Relaxed point defects in GaInO3 (Pnma)

Each is one defect in a periodic cell, named by the atoms that it adds and removes. Nearby atoms may have rearranged, and its site needn't be the most stable one. Unless it was free, the lattice is the bulk crystal's, which may come from another functional.

In in place of one O atom (Ga24In25O71, charge +1), loosely relaxed in r2SCAN:
120
Lattice="6.022 -9.6817 0 6.022 9.6817 0 0 0 12.6678" pbc="T T T"
In 5.803 0.805 0.333
O 8.37 -5.614 1.011
O 2.348 -2.454 1.01
O 8.395 -2.403 1.009
O 2.271 0.809 0.975
O 8.638 0.807 1.02
O 8.395 4.017 1.009
O 5.26 -5.602 1.092
O 11.31 0.806 1.065
O 5.26 7.216 1.092
In 3.9 -4.014 1.204
O 5.215 -2.332 1.162
In 10 -0.833 1.202
In 10.001 2.446 1.202
O 5.213 3.944 1.162
In 3.899 5.627 1.205
In 3.693 -0.814 1.264
In 3.693 2.428 1.265
Ga 6.813 -5.619 2.05
Ga 6.828 -2.401 2.046
Ga 6.828 4.014 2.045
Ga 6.813 7.232 2.05
Ga 0.767 0.807 2.059
Ga 7.227 0.81 2.316
O 6.901 -7.244 2.976
O 6.853 -4.013 2.986
O 0.882 -0.825 2.975
O 6.852 5.626 2.985
O 7.002 -0.868 3.097
O 6.998 2.485 3.1
O 3.85 -4.033 3.355
O 3.9 -0.79 3.388
O 9.94 -0.809 3.365
O 3.898 2.405 3.388
O 9.937 2.423 3.366
O 3.849 5.649 3.355
Ga 3.836 -5.644 4.318
Ga 3.851 -2.427 4.317
Ga 9.858 -2.421 4.32
Ga 9.902 0.806 4.318
Ga 3.85 4.043 4.317
Ga 3.849 0.807 4.362
In 6.93 -7.255 5.137
In 6.944 -4.035 5.14
In 0.908 -0.813 5.137
O 8.265 0.807 5.136
In 6.944 5.649 5.139
O 8.283 -5.652 5.22
O 2.263 -2.416 5.221
In 6.946 -0.833 5.211
O 2.25 0.807 5.24
In 6.947 2.448 5.213
O 5.422 -5.639 5.313
O 5.415 -2.433 5.333
O 8.307 -2.439 5.289
O 5.433 0.807 5.347
O 11.455 0.806 5.331
O 5.414 4.048 5.332
O 8.308 4.054 5.29
O 5.422 7.254 5.314
O 6.624 -7.256 7.355
O 6.629 -4.028 7.357
O 0.602 -0.812 7.356
O 6.627 -0.814 7.382
O 9.796 -0.802 7.447
O 6.626 2.427 7.382
O 9.796 2.414 7.447
O 6.629 5.641 7.356
In 5.12 -5.647 7.523
O 3.761 -4.052 7.468
In 5.1 -2.441 7.524
O 3.775 -0.815 7.465
In 5.106 0.807 7.52
O 3.774 2.429 7.461
In 5.1 4.055 7.523
O 3.76 5.665 7.469
In 5.12 7.26 7.523
In 11.152 0.806 7.551
Ga 2.177 2.43 8.349
Ga 8.194 -4.015 8.37
Ga 2.177 -0.817 8.353
Ga 8.217 -0.823 8.357
Ga 8.217 2.432 8.357
Ga 8.195 5.627 8.369
O 8.172 -5.636 9.298
O 2.149 -2.434 9.298
O 8.151 -2.405 9.347
O 2.114 0.807 9.28
O 8.155 0.805 9.283
O 8.152 4.016 9.345
O 5.168 -5.633 9.677
O 5.18 -2.443 9.675
O 5.111 0.809 9.659
O 11.123 0.808 9.716
O 5.18 4.06 9.675
O 5.167 7.25 9.677
Ga 5.116 -0.831 10.54
Ga 5.118 2.449 10.542
Ga 5.206 -7.237 10.617
Ga 5.165 -4.043 10.645
Ga 11.228 -0.829 10.618
Ga 5.165 5.661 10.644
In 8.094 -5.62 11.437
In 2.071 -2.448 11.437
In 2.071 0.807 11.421
In 8.354 0.808 11.366
O 6.772 -7.243 11.541
In 8.085 -2.405 11.493
O 0.749 -0.824 11.541
In 8.086 4.021 11.493
O 6.745 -4.002 11.571
O 9.642 -0.863 11.621
O 3.576 -0.826 11.599
O 6.696 -0.667 11.581
O 6.697 2.282 11.582
O 3.58 2.44 11.604
O 9.643 2.478 11.621
O 6.744 5.616 11.571
O 3.598 -4.034 11.656
O 3.597 5.649 11.657

In in place of one O atom (Ga24In25O71, charge +3), loosely relaxed in r2SCAN:
120
Lattice="6.022 -9.6817 0 6.022 9.6817 0 0 0 12.6678" pbc="T T T"
In 6.168 0.809 0.605
O 8.398 -5.627 1.028
O 2.376 -2.44 1.027
O 8.416 -2.378 1
O 8.416 3.992 1
O 5.265 -5.625 1.093
O 5.244 -2.363 1.122
O 2.389 0.807 1.052
O 8.392 0.805 1.099
O 11.281 0.808 1.077
O 5.244 3.976 1.125
O 5.266 7.238 1.092
In 3.913 -4.027 1.202
In 9.99 -0.83 1.153
In 9.988 2.443 1.156
In 3.912 5.641 1.203
In 3.799 -0.834 1.263
In 3.797 2.449 1.265
Ga 6.827 -5.624 2.044
Ga 6.846 -2.391 2.028
Ga 0.793 0.806 2.049
Ga 6.846 4.001 2.029
Ga 6.828 7.236 2.043
Ga 7.865 0.798 2.911
O 6.837 -7.255 2.977
O 6.853 -4.004 2.965
O 0.813 -0.815 2.977
O 6.811 -0.755 2.959
O 6.817 2.361 2.954
O 6.854 5.616 2.964
O 3.837 -4.077 3.342
O 9.757 -0.706 3.33
O 9.766 2.325 3.334
O 3.836 5.694 3.344
O 3.859 -0.818 3.384
O 3.858 2.432 3.385
Ga 3.787 -5.685 4.301
Ga 3.798 -2.47 4.297
Ga 9.805 -2.379 4.302
Ga 3.818 0.807 4.318
Ga 3.797 4.086 4.297
Ga 10 0.809 4.438
O 8.165 0.807 4.872
In 6.959 -7.243 5.149
In 6.882 -4.036 5.121
In 6.769 -0.868 5.143
In 0.937 -0.824 5.148
In 6.771 2.482 5.137
In 6.882 5.652 5.12
O 8.251 -5.614 5.22
O 2.229 -2.453 5.219
O 8.213 -2.389 5.195
O 2.247 0.807 5.233
O 8.214 4.005 5.191
O 5.379 -5.686 5.282
O 5.341 -2.474 5.332
O 5.382 0.807 5.329
O 5.343 4.088 5.33
O 5.378 7.303 5.28
O 11.511 0.807 5.387
O 6.597 -0.814 7.318
O 9.797 -0.778 7.349
O 6.598 2.43 7.314
O 9.797 2.394 7.347
O 6.609 5.641 7.349
O 6.629 -7.249 7.374
O 6.61 -4.025 7.35
O 0.607 -0.818 7.372
In 5.111 -5.653 7.52
O 3.746 -4.062 7.483
O 3.767 -0.814 7.474
O 3.767 2.429 7.472
O 3.746 5.677 7.482
In 5.111 7.268 7.52
In 5.079 -2.445 7.569
In 5.093 0.808 7.558
In 11.182 0.808 7.603
In 5.078 4.059 7.566
Ga 8.21 -0.845 8.241
Ga 8.21 2.464 8.239
Ga 8.175 -4.017 8.376
Ga 2.179 -0.818 8.377
Ga 2.18 2.431 8.378
Ga 8.173 5.633 8.377
O 8.149 0.81 9.128
O 8.178 -5.633 9.325
O 2.156 -2.434 9.325
O 8.147 -2.374 9.317
O 2.139 0.807 9.316
O 8.146 3.99 9.318
O 5.164 -5.643 9.686
O 5.202 -2.413 9.727
O 5.185 0.808 9.706
O 11.134 0.808 9.741
O 5.201 4.024 9.726
O 5.164 7.255 9.686
Ga 5.249 -7.232 10.635
Ga 5.177 -0.807 10.627
Ga 11.27 -0.836 10.633
Ga 5.175 2.423 10.629
Ga 5.189 -4.043 10.654
Ga 5.187 5.653 10.653
In 8.367 0.808 11.158
In 8.131 -5.629 11.465
In 2.108 -2.44 11.465
In 8.113 -2.409 11.47
In 2.112 0.806 11.457
In 8.115 4.024 11.47
O 6.802 -7.254 11.581
O 6.776 -4.007 11.567
O 0.779 -0.814 11.58
O 9.653 -0.814 11.619
O 9.653 2.429 11.62
O 6.775 5.62 11.566
O 3.613 -4.048 11.659
O 3.635 -0.794 11.685
O 6.773 -0.634 11.652
O 6.772 2.251 11.653
O 3.634 2.408 11.687
O 3.612 5.661 11.659

In in place of one O atom (Ga24In25O71, charge +5), loosely relaxed in r2SCAN:
120
Lattice="6.022 -9.6817 0 6.022 9.6817 0 0 0 12.6678" pbc="T T T"
In 6.526 0.809 0.804
O 8.347 -5.546 1.014
O 2.326 -2.522 1.013
O 8.445 -2.349 0.994
O 11.386 0.807 1.047
O 8.445 3.962 0.995
O 5.29 -5.609 1.073
O 5.209 -2.337 1.095
In 10.086 -0.826 1.107
O 2.474 0.807 1.12
O 8.62 0.807 1.077
In 10.086 2.44 1.109
O 5.209 3.95 1.096
O 5.29 7.223 1.072
In 3.911 -4.052 1.181
In 3.911 5.667 1.18
In 3.663 -0.947 1.298
In 3.662 2.561 1.298
Ga 6.842 -2.372 1.951
Ga 6.843 3.986 1.951
Ga 6.811 -5.575 2.075
Ga 0.83 0.807 2.099
Ga 6.812 7.19 2.073
O 6.78 -0.561 2.628
O 6.781 2.176 2.629
Ga 8.154 0.806 2.946
O 6.87 -7.225 2.973
O 6.805 -3.939 2.952
O 0.849 -0.843 2.973
O 6.804 5.555 2.951
O 3.811 -4.097 3.32
O 9.724 -0.626 3.343
O 9.724 2.239 3.345
O 3.81 5.709 3.319
O 3.896 -0.829 3.376
O 3.896 2.439 3.376
Ga 3.756 -5.712 4.271
Ga 3.777 -2.503 4.292
Ga 9.778 -2.357 4.268
Ga 3.78 0.804 4.304
Ga 3.776 4.114 4.291
Ga 9.983 0.805 4.627
O 8.107 0.806 4.88
In 6.848 -4.014 5.114
O 8.134 -2.321 5.063
In 6.685 -0.84 5.093
In 6.685 2.452 5.093
O 8.132 3.934 5.062
In 6.847 5.627 5.113
In 6.948 -7.224 5.161
O 5.346 -5.69 5.249
O 8.221 -5.586 5.186
O 2.199 -2.483 5.187
In 0.925 -0.845 5.16
O 2.21 0.806 5.185
O 5.345 7.303 5.248
O 5.317 -2.457 5.315
O 5.344 0.806 5.3
O 5.317 4.07 5.313
O 5.529 -8.875 5.414
O 6.597 -4.013 7.336
O 6.584 -0.808 7.281
O 9.786 -0.755 7.276
O 6.584 2.421 7.281
O 9.786 2.369 7.276
O 6.597 5.627 7.336
O 6.627 -7.232 7.379
O 0.605 -0.836 7.379
In 5.09 -5.653 7.504
O 3.733 -4.06 7.453
O 3.761 -0.801 7.457
O 3.76 2.414 7.457
O 3.734 5.673 7.452
In 5.09 7.267 7.504
In 5.063 -2.434 7.582
In 5.097 0.806 7.595
In 11.21 0.807 7.631
In 5.063 4.047 7.581
Ga 8.202 -0.839 8.195
Ga 8.202 2.451 8.195
Ga 8.166 -4.01 8.365
Ga 2.184 -0.822 8.378
Ga 2.184 2.434 8.378
Ga 8.165 5.623 8.366
O 8.103 0.806 9.113
O 8.206 -5.624 9.318
O 2.184 -2.444 9.319
O 8.159 -2.354 9.297
O 2.109 0.806 9.316
O 8.158 3.966 9.297
O 5.188 -5.622 9.671
O 5.187 7.236 9.672
O 5.218 -2.362 9.755
O 5.168 0.807 9.76
O 11.089 0.808 9.752
O 5.217 3.976 9.754
Ga 5.274 -7.215 10.614
Ga 5.199 -4.016 10.639
Ga 11.296 -0.851 10.613
Ga 5.198 5.63 10.64
Ga 5.197 -0.789 10.708
Ga 5.2 2.403 10.707
In 8.431 0.807 11.112
In 8.12 -5.602 11.441
In 2.097 -2.467 11.441
In 8.139 -2.399 11.451
In 2.13 0.807 11.453
In 8.139 4.014 11.451
O 6.828 -7.249 11.567
O 3.622 -4.041 11.647
O 6.783 -3.972 11.562
O 0.806 -0.818 11.566
O 9.675 -0.831 11.59
O 9.675 2.446 11.591
O 6.782 5.585 11.562
O 3.622 5.655 11.648
O 3.658 -0.763 11.775
O 6.765 -0.579 11.802
O 6.767 2.194 11.802
O 3.659 2.377 11.774

In in place of one O atom (Ga24In25O71, charge -1), loosely relaxed in r2SCAN:
120
Lattice="6.022 -9.6817 0 6.022 9.6817 0 0 0 12.6678" pbc="T T T"
O 8.41 -5.601 1.007
O 2.388 -2.463 1.011
O 2.435 0.807 1.021
O 5.261 -5.664 1.096
O 5.289 -2.475 1.097
O 8.425 -2.403 1.06
In 3.92 -0.899 1.102
O 8.394 0.806 1.074
O 11.266 0.808 1.078
In 3.919 2.515 1.104
O 8.432 4.024 1.067
O 5.283 4.094 1.1
O 5.258 7.28 1.101
In 9.925 -0.802 1.243
In 9.925 2.419 1.245
In 3.908 -4.062 1.252
In 3.903 5.68 1.252
O 5.089 0.807 1.696
Ga 6.841 -5.64 2.013
Ga 6.847 -2.435 2.05
Ga 0.82 0.808 1.973
Ga 6.847 4.053 2.044
Ga 6.839 7.256 2.017
Ga 6.905 0.811 2.17
O 6.854 -7.267 2.934
O 0.829 -0.797 2.936
O 6.884 -4.048 2.999
O 6.917 -0.846 3.026
O 6.915 2.465 3.026
O 6.88 5.663 2.999
O 3.785 -0.989 3.24
O 3.783 2.598 3.243
O 3.877 -4.081 3.398
O 9.902 -0.801 3.398
O 9.903 2.408 3.398
O 3.873 5.686 3.399
Ga 4.084 0.804 3.555
Ga 3.838 -2.477 4.342
Ga 9.88 0.803 4.349
Ga 3.839 4.082 4.347
Ga 3.839 -5.674 4.364
Ga 9.862 -2.402 4.362
O 2.393 0.805 4.915
O 5.408 0.804 4.942
In 6.935 -7.256 5.067
In 0.912 -0.817 5.069
In 6.928 -4.036 5.15
In 6.951 -0.817 5.181
In 6.948 2.424 5.182
In 6.925 5.641 5.151
O 5.43 -5.663 5.345
O 8.281 -5.662 5.272
O 2.251 -2.416 5.254
O 8.289 -2.433 5.292
O 8.289 0.805 5.252
O 11.491 0.804 5.315
O 8.286 4.038 5.294
O 5.428 7.269 5.346
O 5.405 -2.406 5.361
O 5.404 4.01 5.371
In 3.882 0.79 6.361
O 6.68 -7.288 7.334
O 0.647 -0.789 7.336
O 3.808 -4.038 7.446
O 6.67 -4.043 7.366
O 6.648 -0.773 7.354
O 9.834 -0.799 7.448
O 6.65 2.375 7.366
O 9.839 2.409 7.448
O 3.807 5.64 7.445
O 6.67 5.652 7.369
O 3.689 -0.894 7.483
In 11.191 0.804 7.549
O 3.745 2.444 7.547
In 5.164 -5.645 7.568
In 5.182 -2.414 7.605
In 5.187 4.027 7.618
In 5.156 7.253 7.568
Ga 8.25 -0.844 8.33
Ga 8.259 2.45 8.336
Ga 8.251 -4.015 8.363
Ga 8.254 5.62 8.365
Ga 2.121 -0.86 8.465
Ga 2.13 2.455 8.465
In 5.672 0.832 8.876
O 8.169 -5.609 9.344
O 8.18 -2.411 9.336
O 2.198 0.797 9.342
O 8.041 0.803 9.304
O 8.178 4.017 9.342
O 2.143 -2.472 9.353
O 5.171 -5.746 9.72
O 5.148 -2.68 9.714
O 11.165 0.81 9.706
O 5.148 4.304 9.726
O 5.172 7.365 9.719
Ga 5.221 -0.998 10.54
Ga 5.252 2.63 10.573
Ga 5.189 -7.311 10.713
Ga 5.196 -4.19 10.731
Ga 11.205 -0.752 10.71
Ga 5.196 5.816 10.74
In 8.145 -5.623 11.482
In 2.115 -2.44 11.489
In 8.095 -2.405 11.507
In 2.144 0.809 11.49
In 8.061 0.812 11.54
In 8.106 4.029 11.513
O 6.81 -7.269 11.566
O 6.783 -4.053 11.626
O 0.781 -0.793 11.569
O 3.651 -0.841 11.637
O 3.656 2.46 11.639
O 6.781 5.67 11.639
O 3.608 -4.095 11.704
O 6.713 -0.822 11.702
O 9.606 -0.768 11.683
O 9.612 2.386 11.685
O 3.605 5.72 11.706
O 6.727 2.453 11.758

In in place of one O atom (Ga24In25O71, charge +4, atomic moments summing to 0.7 μB), loosely relaxed in r2SCAN:
120
Lattice="6.022 -9.6817 0 6.022 9.6817 0 0 0 12.6678" pbc="T T T"
In 6.342 0.807 0.8
O 8.369 -5.587 1.013
O 2.348 -2.482 1.013
O 8.436 -2.365 0.991
O 11.329 0.807 1.046
O 8.435 3.979 0.99
O 5.274 -5.619 1.075
O 5.226 -2.347 1.112
In 10.031 -0.826 1.115
O 2.421 0.806 1.078
O 8.503 0.807 1.073
In 10.03 2.44 1.117
O 5.225 3.959 1.111
O 5.274 7.232 1.075
In 3.91 -4.039 1.186
In 3.91 5.652 1.186
In 3.724 -0.89 1.268
In 3.723 2.503 1.269
Ga 6.817 -5.599 2.05
Ga 6.851 -2.37 1.982
Ga 6.85 3.983 1.98
Ga 6.817 7.211 2.049
Ga 0.803 0.806 2.069
O 6.806 -0.632 2.781
O 6.806 2.245 2.781
O 6.83 -3.967 2.944
Ga 8.078 0.806 2.937
O 6.83 5.58 2.944
O 6.84 -7.24 2.968
O 0.819 -0.83 2.968
O 3.824 -4.091 3.326
O 9.727 -0.644 3.331
O 9.726 2.263 3.332
O 3.824 5.706 3.325
O 3.872 -0.822 3.37
O 3.871 2.438 3.371
Ga 3.768 -5.703 4.279
Ga 3.788 -2.487 4.285
Ga 9.79 -2.361 4.275
Ga 3.799 0.807 4.301
Ga 3.787 4.103 4.285
Ga 10 0.81 4.554
O 8.148 0.807 4.9
In 6.96 -7.231 5.147
In 6.861 -4.023 5.103
O 8.17 -2.351 5.115
In 0.938 -0.837 5.147
In 6.725 -0.847 5.094
In 6.724 2.461 5.093
O 8.169 3.965 5.117
In 6.861 5.637 5.103
O 8.235 -5.594 5.192
O 2.214 -2.473 5.192
O 2.231 0.807 5.201
O 5.36 -5.692 5.255
O 5.331 -2.46 5.311
O 5.362 0.807 5.306
O 5.331 4.075 5.311
O 5.36 7.307 5.254
O 5.524 -8.875 5.403
O 6.607 -4.018 7.331
O 6.596 -0.809 7.289
O 9.795 -0.766 7.305
O 6.596 2.421 7.288
O 9.796 2.379 7.304
O 6.607 5.631 7.331
O 6.634 -7.237 7.369
O 0.612 -0.832 7.369
In 5.103 -5.653 7.504
O 3.745 -4.057 7.461
O 3.77 -0.807 7.463
O 3.77 2.42 7.462
O 3.745 5.67 7.461
In 5.103 7.266 7.504
In 5.081 -2.435 7.573
In 5.103 0.807 7.58
In 11.207 0.807 7.616
In 5.08 4.048 7.573
Ga 8.21 -0.839 8.215
Ga 8.21 2.451 8.214
Ga 8.172 -4.012 8.361
Ga 2.187 -0.822 8.372
Ga 2.187 2.434 8.373
Ga 8.173 5.626 8.361
O 8.137 0.806 9.128
O 8.193 -5.627 9.313
O 2.171 -2.443 9.313
O 8.154 -2.365 9.3
O 2.128 0.806 9.308
O 8.154 3.977 9.299
O 5.175 -5.63 9.672
O 5.212 -2.381 9.743
O 5.188 0.806 9.74
O 11.127 0.806 9.739
O 5.211 3.994 9.742
O 5.175 7.242 9.671
Ga 5.258 -7.224 10.617
Ga 5.192 -4.027 10.641
Ga 11.28 -0.846 10.615
Ga 5.192 5.639 10.642
Ga 5.194 -0.795 10.685
Ga 5.194 2.409 10.684
In 8.367 0.807 11.16
In 8.124 -5.614 11.444
In 2.102 -2.455 11.445
In 2.115 0.806 11.445
In 8.122 -2.402 11.456
In 8.123 4.016 11.455
O 6.812 -7.25 11.566
O 3.616 -4.045 11.647
O 6.778 -3.99 11.561
O 0.79 -0.819 11.565
O 9.661 -0.821 11.591
O 9.661 2.434 11.592
O 6.778 5.602 11.561
O 3.615 5.658 11.648
O 3.639 -0.78 11.727
O 6.767 -0.614 11.75
O 6.767 2.228 11.749
O 3.64 2.392 11.726
